Relaxed structures: amorphous SiO2/HfO2 with an oxide layer of 50% Ga and 50% P

Each slab has the added oxide between SiO2 below and HfO2 above. Learned potentials melted, quenched and relaxed it. DFT then relaxed only its middle, for up to 12 steps.

A slab (Ga4Hf24O112P4Si24), relaxed in r2SCAN:
168
Lattice="10.5 0 0 0 10.5 0 0 0 30" pbc="T T F"
O 0.493 5.216 5.354
O 2.573 7.153 5.542
O 10.473 7.84 5.796
O 10.097 2.412 5.957
Si 1.056 6.641 5.979
O 5.292 7.533 6.061
O 3.752 9.564 6.094
O 7.954 8.522 6.207
Si 0.107 3.94 6.346
O 7.368 5.939 6.421
Si 3.743 7.962 6.394
O 5.491 1.182 6.56
Si 6.806 7.455 6.677
Si 9.496 8.738 6.749
O 10.063 10.273 6.684
O 2.925 1.389 6.832
Si 4.159 0.345 6.986
O 1.523 3.655 7.05
O 8.011 1.134 7.094
Si 9.605 1.288 7.065
O 6.892 3.44 7.214
O 9.396 4.462 7.283
Si 7.82 4.749 7.447
Si 6.64 1.864 7.491
O 1.114 6.364 7.571
Si 2.595 2.684 7.723
O 3.906 3.559 8.042
O 3.295 7.754 7.958
O 6.683 7.696 8.289
O 9.544 8.254 8.31
O 5.128 5.672 8.51
O 4.412 10.347 8.522
O 10.08 1.79 8.559
Si 2.109 6.927 8.703
O 7.615 5.301 8.965
O 6.284 1.548 9.056
O 2.072 2.208 9.159
Si 4.027 4.717 9.163
Si 6.416 6.373 9.173
O 2.711 5.619 9.437
Si 10.141 7.746 9.711
O 1.269 7.842 9.709
Si 5.221 0.443 9.778
Si 0.591 2.279 9.796
O 9.69 6.237 10.073
O 10.473 3.702 10.231
O 4.411 4.054 10.548
O 5.92 9.735 10.621
O 4.027 1.012 10.716
O 6.343 7.037 10.676
O 9.658 8.754 10.842
Si 9.911 4.97 11.058
O 1.141 1.548 11.171
Si 6.28 8.448 11.57
Si 2.725 1.286 11.668
O 8.457 4.425 11.686
Si 4.435 3.809 12.142
O 0.519 5.477 12.121
O 6.093 3.463 12.256
Si 9.242 8.705 12.405
O 7.648 8.887 12.357
O 3.355 2.603 12.472
O 2.417 10.388 12.477
P 7.359 4.226 12.797
O 5.275 8.114 12.809
O 4.159 5.118 13.011
O 10.247 9.814 13.084
O 9.552 7.298 13.152
O 1.546 7.899 13.227
O 6.966 5.611 13.261
Si 0.518 6.577 13.346
Si 1.339 9.525 13.337
Ga 5.297 6.418 13.577
O 7.927 3.338 13.863
O 7.119 0.622 14.448
O 0.741 5.701 14.643
O 4.07 0.265 14.816
O 1.625 10.105 14.861
Ga 5.779 10.169 14.925
O 5.386 6.669 15.364
Hf 8.199 2.054 15.478
P 2.807 0.136 15.706
O 9.671 3.36 15.867
O 9.411 0.537 16.21
O 7.837 7.575 16.188
O 2.484 1.452 16.364
Hf 0.235 4.858 16.37
O 5.757 9.034 16.438
Si 6.209 7.398 16.493
O 10.252 6.948 16.675
O 1.963 4.061 16.81
O 3.049 9.573 16.774
O 7.029 2.206 16.98
P 8.863 7.005 17.237
O 8.434 5.531 17.477
P 9.844 0.511 17.661
Ga 4.588 9.574 17.808
O 6.031 6.817 17.988
O 0.262 9.848 18.007
O 0.073 1.804 18.068
Hf 1.903 2.571 18.058
O 8.704 7.772 18.539
O 8.602 0.48 18.592
O 5.343 0.429 18.771
O 0.418 4.37 18.81
O 3.734 8.318 18.805
Hf 6.75 2.053 18.975
O 5.634 3.85 18.987
Hf 7.039 5.367 19.1
O 8.135 3.612 19.202
O 2.646 0.574 19.256
O 0.863 7.358 19.279
Hf 1.739 9.203 19.361
O 2.799 3.308 19.634
Ga 1.485 5.662 19.628
O 3.163 5.844 20.277
Hf 9.664 3.914 20.457
Hf 4.331 4.052 20.518
O 8.406 5.819 20.465
Hf 9.516 7.571 20.478
Hf 4.208 0.279 20.572
Hf 4.35 7.556 20.577
Hf 9.111 0.34 20.674
O 7.648 1.603 20.702
O 5.634 5.796 20.845
O 8.306 9.063 20.84
O 5.088 2.135 20.925
O 0.321 9.356 20.866
O 10.477 2.152 20.971
O 2.944 9.078 21.013
O 5.49 9.194 20.982
O 0.333 5.588 21.096
O 4.347 0.432 22.665
O 9.597 0.43 22.661
O 4.347 3.936 22.667
O 9.598 3.931 22.657
O 4.346 7.432 22.668
O 9.596 7.43 22.658
O 1.627 0.429 22.865
O 6.876 0.429 22.851
O 1.628 3.928 22.861
O 6.877 3.929 22.853
O 1.627 7.431 22.863
O 6.873 7.427 22.859
Hf 0.514 2.179 23.146
Hf 5.762 2.178 23.143
Hf 0.514 5.679 23.143
Hf 0.513 9.178 23.146
Hf 5.762 9.179 23.145
Hf 5.76 5.676 23.15
Hf 8.348 0.427 24.243
Hf 8.35 3.926 24.242
Hf 8.351 7.425 24.244
Hf 3.101 0.429 24.253
Hf 3.099 3.929 24.254
Hf 3.099 7.429 24.255
O 4.397 2.182 24.619
O 9.645 2.181 24.617
O 4.396 5.68 24.629
O 9.646 5.676 24.614
O 4.398 9.181 24.623
O 9.646 9.175 24.617
O 1.954 2.179 24.678
O 7.203 2.176 24.666
O 1.954 5.679 24.674
O 7.204 5.675 24.672
O 1.955 9.18 24.677
O 7.205 9.18 24.667

A slab (Ga4Hf24O112P4Si24), relaxed in r2SCAN:
168
Lattice="10.5 0 0 0 10.5 0 0 0 30" pbc="T T F"
O 1.396 0.926 5.485
O 4.021 1.155 5.527
O 2.792 8.955 5.532
O 6.609 2.054 5.681
O 0.823 3.657 5.791
Si 2.76 0.124 5.946
O 9.337 1.757 5.933
O 4.261 6.503 5.982
O 4.731 3.863 6.056
Si 0.438 2.083 6.176
Si 5.057 2.26 6.213
O 1.676 6.366 6.38
Si 2.963 7.455 6.363
O 9.622 5.495 6.592
Si 7.914 2.068 6.686
Si 0.707 5.04 6.729
Si 5.08 5.308 6.781
O 6.716 5.609 6.793
O 8.079 3.522 7.39
Si 8.201 5.135 7.362
O 2.84 0.066 7.565
O 0.707 1.94 7.758
O 5.08 1.998 7.826
O 3.342 8.028 7.84
O 7.493 1.018 7.877
O 5.368 9.921 8.14
O 1.086 4.467 8.242
O 4.499 5.243 8.31
Si 3.788 9.513 8.333
Si 6.01 0.874 8.555
O 8.447 5.785 8.819
Si 0.792 3.009 8.96
O 9.162 8.08 9.656
O 9.918 2.669 9.808
Si 4.326 5.8 9.864
O 10.293 0.011 10.024
O 3.857 9.397 9.995
O 6.085 1.39 10.058
O 1.937 2.931 10.102
Si 9.043 6.509 10.077
O 5.232 7.159 10.061
O 2.759 6.166 10.191
O 0.058 5.987 10.386
O 1.17 8.339 10.418
Si 10.18 8.992 10.531
Si 9.878 1.372 10.805
Si 1.407 6.792 10.824
Si 5.101 8.642 10.77
O 6.466 9.58 10.878
O 4.737 4.665 11.025
Si 6.808 0.648 11.302
O 8.007 6.175 11.261
O 8.395 1.077 11.369
Si 1.699 2.828 11.72
O 0.562 1.667 11.924
O 9.587 8.856 12.021
O 3.238 2.759 12.281
O 4.858 8.353 12.353
O 1.075 4.134 12.483
Si 4.208 4.073 12.466
O 1.411 6.739 12.459
O 6.202 1.295 12.629
Si 7.814 5.748 12.819
O 7.909 4.169 13.045
O 3.342 5.227 13.193
Si 1.739 5.392 13.266
O 6.354 6.36 13.313
Si 8.954 8.302 13.4
Ga 6.907 2.723 13.484
Si 5.961 7.934 13.468
O 7.366 8.753 13.471
O 8.95 6.669 13.558
O 5.278 3.751 13.713
O 9.871 8.968 14.489
O 1.309 5.437 14.842
O 7.678 1.831 14.886
O 5.17 8.199 14.857
Ga 4.955 4.37 15.556
O 3.58 5.514 15.893
O 4.458 10.43 15.886
P 4.612 8.919 16.104
Ga 10.122 9.515 16.108
P 2.089 5.344 16.212
P 8.06 1.565 16.328
O 6.435 5.191 16.339
O 9.264 0.614 16.427
O 4.791 2.808 16.376
O 3.3 8.263 16.45
O 1.377 10.005 16.612
O 1.791 4.01 16.866
O 8.537 2.865 16.97
O 6.885 1.003 17.134
O 1.577 6.494 17.084
O 5.641 8.716 17.214
Hf 4.84 1.254 17.419
O 8.69 5.444 17.532
O 9.929 8.337 17.463
P 7.178 5.423 17.643
Ga 1.223 0.932 17.689
Hf 1.902 8.276 17.982
O 2.861 1.733 18.235
O 6.647 6.642 18.448
O 0.279 2.267 18.558
Hf 9.095 3.59 18.743
O 7.015 4.31 18.786
O 3.765 9.959 18.767
O 3.685 4.601 18.928
Hf 2.013 3.628 18.991
O 0.255 4.722 19.005
O 0.356 10.247 18.981
O 3.46 7.469 19.146
Hf 5.293 8.601 19.229
O 7.293 9.514 19.213
Hf 9.3 8.773 19.276
O 5.457 1.524 19.448
O 0.71 7.686 19.637
O 8.671 1.973 20.014
Hf 7.103 0.662 20.34
O 8.751 7.158 20.319
Hf 3.512 0.75 20.356
Hf 7.067 5.826 20.43
Hf 3.848 5.887 20.389
Hf 0.201 1.029 20.487
Hf 0.039 6.035 20.476
O 1.967 2.222 20.57
O 5.546 7.208 20.65
O 8.871 4.679 20.817
O 1.944 5.066 20.858
O 5.316 9.993 20.916
O 9.088 10.101 20.928
O 5.457 4.702 20.972
O 1.926 10.178 20.959
O 0.172 0.72 22.551
O 3.682 0.72 22.553
O 7.171 0.721 22.554
O 0.176 5.971 22.551
O 3.68 5.969 22.552
O 7.174 5.971 22.552
O 0.176 3.44 22.74
O 3.678 3.439 22.742
O 7.18 3.441 22.744
O 0.172 8.692 22.754
O 3.675 8.691 22.751
O 7.17 8.69 22.753
Hf 1.928 4.554 23.029
Hf 5.428 4.557 23.029
Hf 8.928 4.555 23.03
Hf 1.924 9.802 23.035
Hf 5.423 9.807 23.041
Hf 8.92 9.804 23.038
Hf 0.174 1.968 24.134
Hf 3.676 1.968 24.136
Hf 7.176 1.969 24.138
Hf 0.173 7.214 24.14
Hf 3.674 7.215 24.14
Hf 7.17 7.215 24.142
O 1.924 0.668 24.507
O 5.425 0.672 24.517
O 8.921 0.669 24.51
O 1.924 5.915 24.507
O 5.425 5.917 24.511
O 8.924 5.917 24.509
O 1.925 3.11 24.554
O 5.427 3.115 24.555
O 8.929 3.113 24.56
O 1.924 8.358 24.563
O 5.421 8.362 24.569
O 8.92 8.359 24.565

A slab (Ga4Hf24O112P4Si24), relaxed in r2SCAN:
168
Lattice="10.5 0 0 0 10.5 0 0 0 30" pbc="T T F"
O 1.267 0.123 5.496
O 0.49 7.967 5.601
O 6.557 0.323 5.691
O 2.345 2.781 5.668
O 9.202 10.196 5.737
O 3.813 0.568 5.808
O 9.549 5.747 5.989
Si 2.338 1.19 6.126
O 5.148 8.707 6.097
Si 0.176 9.542 6.069
O 1.743 5.409 6.154
O 7.135 4.186 6.314
O 4.388 4.452 6.381
Si 0.481 6.482 6.387
O 7.004 6.656 6.41
Si 5.132 10.328 6.354
Si 2.765 4.144 6.524
Si 7.849 10.387 6.622
Si 8.097 5.47 6.69
Si 6.256 7.944 7.029
Si 5.749 4.013 7.205
O 7.51 8.94 7.293
O 1.971 1.234 7.709
O 0.181 9.492 7.683
O 5.652 2.505 7.759
O 7.8 0.941 7.883
O 5.297 0.058 7.979
O 0.517 6.892 7.961
O 2.685 3.723 8.094
O 8.501 5.274 8.265
O 5.387 7.601 8.359
Si 6.307 1.23 8.531
O 5.978 4.854 8.595
Si 2.272 2.344 8.839
Si 0.326 8.301 8.751
Si 5.377 6.225 9.285
O 9.493 7.59 9.549
O 3.814 5.94 9.588
Si 9.265 5.95 9.561
O 0.979 2.669 9.739
O 0.19 5.167 9.658
O 3.302 1.682 9.926
O 1.054 9.152 9.893
O 6.445 1.348 10.101
Si 0.808 4.024 10.592
O 6.111 6.513 10.7
O 8.536 5.483 10.96
Si 3.064 5.993 11.009
O 2.182 7.322 11.05
O 2.202 4.635 11.177
Si 1.681 8.813 11.335
Si 3.258 1.05 11.419
O 2.724 10.033 11.557
Si 6.281 1.416 11.708
O 10.305 3.71 11.803
O 4.717 1.109 12.053
O 6.6 2.942 12.143
O 4.088 6.188 12.225
Si 9.339 4.924 12.268
Si 5.674 6.554 12.288
O 2.331 2.027 12.398
O 7.106 0.302 12.491
O 0.728 8.655 12.639
O 10.252 6.154 12.755
O 5.987 7.981 12.919
O 6.21 5.342 13.227
Si 6.885 3.891 13.424
O 8.46 4.318 13.465
Si 0.552 7.298 13.539
O 3.694 3.909 13.601
Ga 6.488 9.55 13.63
P 2.7 2.724 13.749
O 1.984 6.744 14.009
O 1.439 3.454 14.278
Ga 2.575 5.148 14.484
O 3.325 1.67 14.653
O 6.599 3.048 14.794
O 10.123 7.663 14.82
O 7.972 9.4 14.83
O 9.335 1.941 14.962
O 5.487 10.111 15.142
O 10.451 10.147 15.377
Si 9.356 8.884 15.478
P 10.224 1.093 15.866
O 6.805 7.321 15.965
Hf 4.85 1.636 16.062
O 1.038 1.722 16.228
Hf 7.993 2.793 16.332
O 2.372 4.864 16.271
Ga 1.019 3.6 16.565
Hf 6.668 9.409 16.643
O 6.724 1.209 16.746
O 4.667 3.385 16.776
O 7.349 4.871 16.775
O 9.764 4.01 16.925
O 5.004 5.944 16.913
P 6.496 6.171 16.891
O 8.861 8.6 16.985
O 9.333 1.018 17.121
O 3.879 1.091 17.822
O 5.169 8.771 17.815
Hf 3.666 4.612 17.976
O 1.884 3.413 18.25
O 7.149 6.605 18.33
O 8.129 2.853 18.523
O 2.291 6.424 18.498
O 2.412 9.467 18.551
O 7.511 9.91 18.572
Hf 8.72 4.837 18.713
Hf 3.651 7.952 18.881
Ga 8.834 8.248 18.859
Hf 8.822 1.031 19.131
O 9.805 6.686 19.067
P 3.974 1.591 19.264
O 4.207 3.073 19.387
O 4.595 5.876 19.393
O 9.988 9.56 19.427
O 10.33 4.424 19.883
O 5.003 0.767 20.005
O 0.106 1.392 19.968
Hf 1.279 9.987 20.017
Hf 1.247 3.071 20.086
Hf 1.087 6.263 20.067
O 2.647 1.276 20.168
Hf 6.241 6.458 20.244
Hf 6.309 9.805 20.212
O 7.617 4.967 20.426
O 4.985 8.245 20.425
O 7.663 8.114 20.5
O 2.097 8.075 20.6
O 7.681 0.857 20.696
O 2.293 4.719 20.675
O 1.208 2.894 22.272
O 6.454 2.9 22.278
O 1.199 6.398 22.276
O 6.451 6.394 22.263
O 1.201 9.889 22.278
O 6.454 9.89 22.271
O 3.732 2.893 22.471
O 8.98 2.897 22.466
O 3.725 6.394 22.465
O 8.978 6.397 22.475
O 3.729 9.892 22.466
O 8.979 9.898 22.479
Hf 2.616 1.143 22.757
Hf 7.867 1.147 22.762
Hf 2.615 4.643 22.755
Hf 7.864 4.647 22.756
Hf 2.611 8.144 22.76
Hf 7.866 8.146 22.756
Hf 5.202 6.393 23.848
Hf 5.2 2.894 23.86
Hf 10.451 2.896 23.855
Hf 10.449 6.395 23.863
Hf 5.2 9.891 23.853
Hf 10.452 9.895 23.865
O 1.245 1.145 24.228
O 6.493 1.143 24.229
O 1.244 4.647 24.228
O 6.494 4.65 24.228
O 1.243 8.146 24.238
O 6.493 8.14 24.224
O 4.054 1.142 24.284
O 9.305 1.152 24.29
O 4.053 4.645 24.282
O 9.302 4.644 24.285
O 4.053 8.143 24.28
O 9.302 8.147 24.29

A slab (Ga4Hf24O112P4Si24), relaxed in r2SCAN:
168
Lattice="10.5 0 0 0 10.5 0 0 0 30" pbc="T T F"
O 7.506 3.908 5.343
O 5.923 6.235 5.533
O 10.264 2.8 5.621
Si 8.931 3.667 6.13
Si 6.281 4.722 6.104
O 4.933 3.802 6.176
O 3.517 6.931 6.162
O 5.306 8.948 6.175
O 1.143 0.468 6.251
O 2.437 2.69 6.257
O 9.44 5.187 6.439
Si 5.055 7.336 6.399
O 4.754 1.205 6.469
Si 0.943 2.064 6.536
O 1.452 8.335 6.657
Si 3.985 2.627 6.806
O 1.377 5.684 6.982
Si 4.836 10.209 7.133
Si 2.263 7.018 7.165
Si 1.723 9.815 7.236
O 8.547 2.899 7.512
O 6.855 5.044 7.594
O 3.308 9.922 7.561
Si 10.419 5.594 7.661
O 5.298 7.05 7.986
O 0.447 2.175 8.106
O 3.798 2.827 8.41
O 10.167 6.987 8.437
O 5.816 10.239 8.439
Si 6.586 6.3 8.578
O 7.691 7.498 8.643
Si 9.658 3 8.691
O 2.628 7.058 8.746
O 1.031 9.946 8.658
O 10.247 4.505 8.843
O 8.651 0.363 9.075
O 6.369 2.038 9.346
Si 6.991 0.491 9.354
Si 9.043 7.375 9.524
Si 10.15 10.151 9.611
Si 4.776 2.396 9.723
O 6.149 5.765 10.049
O 9.503 8.762 10.086
O 9.623 2.477 10.227
Si 3.128 7.633 10.167
O 4.305 8.767 10.3
O 4.248 1.014 10.438
O 4.699 3.701 10.7
O 3.541 6.158 10.674
O 6.576 10.248 10.737
O 8.755 6.429 10.785
Si 4.855 5.295 10.923
O 1.883 8.273 10.956
Si 4.953 10.114 10.977
O 0.37 10.488 11.045
Si 10.101 2.89 11.744
Si 1.153 9.337 11.924
O 9.296 4.255 11.976
O 1.132 3.392 12.125
Si 8.68 5.669 12.196
O 4.979 5.837 12.471
O 4.798 9.92 12.581
O 9.641 1.767 12.797
O 7.238 5.257 12.796
O 0.259 8.35 12.886
O 2.124 10.139 12.898
O 1.095 5.931 13.062
O 5.998 1.549 13.349
O 9.245 6.569 13.414
Si 1.328 4.316 13.497
P 6.043 5.812 13.584
P 5.259 0.369 13.785
P 0.206 7.04 13.759
O 2.793 4.135 14.105
O 6.316 7.193 14.131
O 3.885 0.705 14.494
Si 2.416 10.484 14.459
O 0.194 3.858 14.566
O 5.57 4.8 14.596
Hf 10.132 1.953 14.688
O 5.964 9.886 14.747
O 1.305 1.018 14.959
O 0.424 7.216 15.185
Ga 3.822 4.972 15.279
O 2.446 9.137 15.326
O 3.428 6.708 15.552
O 8.835 1.192 15.873
Hf 6.156 8.302 15.938
Si 3.008 8.03 16.353
O 6.111 6.369 16.693
O 4.529 4.337 16.94
O 4.446 8.716 16.908
O 7.603 8.993 17.024
Ga 8.986 10.308 16.988
O 0.116 9.586 17.149
O 7.124 4.137 17.273
P 5.911 5.021 17.317
O 2.323 7.828 17.816
O 2.062 3.831 18.732
O 8.693 0.103 18.812
Hf 0.753 8.835 18.79
O 5.574 5.194 18.853
O 2.413 10.144 18.935
O 9.41 2.614 19.015
O 5.86 7.779 19.034
O 5.71 10.268 18.985
O 5.779 2.647 19.105
O 9.262 5.066 19.132
O 9.363 8.023 19.13
Hf 4.134 8.934 19.126
Hf 3.953 3.674 19.219
Hf 7.666 3.616 19.303
Hf 7.526 8.915 19.327
Ga 0.387 3.7 19.517
O 0.956 7.231 20.179
Hf 9.316 1.065 20.439
O 3.763 2.063 20.384
Hf 9.508 6.453 20.447
O 3.833 7.325 20.389
Hf 5.759 1.083 20.453
Hf 5.822 6.391 20.536
Hf 2.204 0.79 20.559
O 0.689 2.085 20.577
O 7.58 2.109 20.723
Ga 2.35 6.194 20.736
O 7.595 7.348 20.757
O 0.432 10.028 20.754
O 3.888 4.847 20.852
O 7.241 4.8 20.9
O 0.611 4.891 20.971
O 4.033 10.053 20.961
O 7.466 10.093 20.988
O 2.24 0.737 22.604
O 5.741 0.741 22.604
O 9.241 0.736 22.605
O 2.239 5.984 22.588
O 5.737 5.988 22.587
O 9.243 5.985 22.591
O 2.24 3.455 22.789
O 5.742 3.459 22.791
O 9.244 3.455 22.787
O 2.239 8.71 22.796
O 5.742 8.713 22.799
O 9.239 8.709 22.795
Hf 0.492 4.571 23.07
Hf 3.99 4.571 23.07
Hf 7.494 4.571 23.068
Hf 0.49 9.823 23.087
Hf 3.99 9.823 23.086
Hf 7.492 9.825 23.089
Hf 2.241 1.987 24.186
Hf 5.742 1.989 24.186
Hf 9.243 1.989 24.186
Hf 2.239 7.23 24.177
Hf 5.74 7.231 24.177
Hf 9.24 7.233 24.179
O 0.493 5.935 24.547
O 3.989 5.934 24.545
O 7.489 5.936 24.541
O 0.494 0.69 24.563
O 3.992 0.689 24.562
O 7.492 0.691 24.563
O 0.491 3.134 24.605
O 3.99 3.132 24.602
O 7.494 3.134 24.601
O 0.488 8.377 24.608
O 3.988 8.375 24.607
O 7.491 8.377 24.61

A slab (Ga4Hf24O112P4Si24), relaxed in r2SCAN:
168
Lattice="10.5 0 0 0 10.5 0 0 0 29" pbc="T T F"
O 0.204 5.249 5.017
O 2.096 7.242 5.151
O 9.776 2.42 5.272
O 7.091 1.838 5.418
O 10 7.893 5.373
O 7.37 8.236 5.356
O 4.869 7.239 5.487
O 8.949 10.359 5.481
Si 0.604 6.722 5.638
Si 8.625 1.405 5.904
Si 10.411 3.842 5.854
O 4.255 3.054 6.022
Si 3.409 7.758 5.995
Si 8.78 8.806 5.954
O 3.461 9.398 6.02
Si 6.324 7.329 6.208
Si 5.748 2.313 6.305
O 1.421 3.504 6.437
O 7.015 5.874 6.397
O 5.224 0.851 6.827
O 9.135 4.276 6.767
Si 2.862 2.906 6.944
O 2.651 1.291 7.013
Si 3.783 0.12 7.051
O 6.499 3.457 7.177
Si 7.624 4.631 7.221
O 0.657 6.54 7.255
O 8.755 1.414 7.547
O 3.221 7.095 7.474
O 8.639 8.682 7.603
O 6.136 8.044 7.672
Si 1.826 6.92 8.297
O 3.176 3.6 8.402
O 3.758 9.966 8.512
Si 7.291 8.768 8.562
O 7.843 4.937 8.785
O 7.026 10.352 8.81
Si 8.007 1.146 8.976
O 1.373 8.227 9.133
O 2.098 5.719 9.323
O 7.083 2.378 9.423
Si 2.706 4.309 9.769
O 7.586 7.95 9.918
Si 3.674 0.144 9.975
O 4.433 1.561 9.952
O 2.131 0.58 10.258
O 8.954 1.008 10.318
Si 7.931 4.566 10.332
O 9.938 7.303 10.547
O 9.182 3.589 10.635
O 4.079 4.263 10.634
Ga 5.866 2.186 10.721
Si 0.846 8.134 10.665
O 1.625 3.833 10.904
O 4.217 9.571 11.031
O 6.464 4.158 11.072
P 8.48 7.444 11.12
O 8.088 5.931 11.22
Si 9.42 2.154 11.398
O 1.998 7.329 11.439
O 0.469 9.507 11.385
Si 1.353 0.35 11.655
Si 5.091 4.867 11.721
O 0.368 1.626 11.862
O 4.644 6.402 11.866
O 8.309 8.198 12.345
O 6.112 1.466 12.37
Si 1.787 3.997 12.517
Si 3.129 6.815 12.471
Ga 3.769 9.571 12.79
O 2.317 0.166 12.918
O 8.753 2.554 12.866
O 2.824 2.856 13.03
O 2.506 5.391 12.984
O 5.106 4.12 13.171
O 0.423 3.916 13.355
O 3.378 7.963 13.523
O 5.323 9.953 13.704
P 6.028 0.807 13.765
Si 4.094 3.149 13.961
Si 9.611 3.278 14.034
O 4.746 1.704 14.452
O 7.188 0.921 14.637
O 8.99 4.559 14.851
O 9.911 2.179 15.209
O 3.676 3.649 15.427
O 3.816 6.95 15.88
O 1.707 1.914 16.11
O 2.714 9.856 16.058
O 0.11 10.459 16.193
P 0.246 1.482 16.286
P 8.436 4.717 16.322
Hf 3.656 1.158 16.376
O 7.686 6.04 16.413
Ga 4.079 8.635 16.44
O 7.508 3.519 16.494
Hf 3.684 5.232 16.629
O 5.16 10.229 16.66
O 9.572 4.707 17.378
O 10.301 1.78 17.731
O 4.806 2.153 17.712
O 5.235 5.077 17.706
Hf 1.348 9.843 17.729
O 2.063 5.279 17.842
O 5.304 8.054 17.876
O 7.838 8.438 17.919
O 7.518 1.188 18.044
O 0.195 8.12 17.991
Hf 6.779 6.569 18.235
O 2.732 8.381 18.188
Hf 6.574 9.937 18.16
O 2.791 0.639 18.308
Hf 6.616 3.054 18.304
Ga 1.513 6.956 18.576
O 7.334 4.787 18.894
Hf 9.196 1.201 19.425
Hf 9.257 8.431 19.448
Hf 9.256 4.759 19.519
Hf 4.138 1.496 19.587
O 8.406 6.682 19.646
Hf 4.226 8.004 19.637
O 8.363 2.909 19.741
O 0.251 10.135 19.682
Hf 2.126 4.606 19.835
O 5.211 10.031 19.79
O 8.091 10.043 19.831
O 0.401 6.206 19.942
O 2.902 6.546 19.949
O 2.962 2.939 19.974
O 0.415 3.47 19.997
O 5.685 6.768 20.035
O 5.656 2.757 20.056
O 4.302 1.297 21.664
O 9.553 1.298 21.663
O 4.302 4.798 21.666
O 9.553 4.797 21.66
O 4.302 8.296 21.662
O 9.551 8.303 21.662
O 1.581 1.302 21.857
O 6.831 1.295 21.863
O 1.581 4.801 21.859
O 6.829 4.794 21.859
O 1.58 8.303 21.854
O 6.83 8.299 21.86
Hf 5.715 3.045 22.149
Hf 0.467 3.051 22.145
Hf 5.716 6.546 22.147
Hf 0.466 6.552 22.142
Hf 5.715 10.047 22.148
Hf 0.463 10.052 22.143
Hf 3.05 1.298 23.249
Hf 8.303 4.796 23.246
Hf 3.05 8.3 23.246
Hf 8.302 8.299 23.248
Hf 8.303 1.296 23.251
Hf 3.052 4.799 23.25
O 4.347 3.047 23.622
O 9.598 3.05 23.619
O 4.348 6.551 23.622
O 9.599 6.551 23.616
O 4.341 10.047 23.616
O 9.594 10.052 23.618
O 7.156 3.047 23.676
O 1.905 3.051 23.674
O 7.158 6.546 23.671
O 1.906 6.552 23.669
O 7.151 10.048 23.681
O 1.899 10.051 23.673
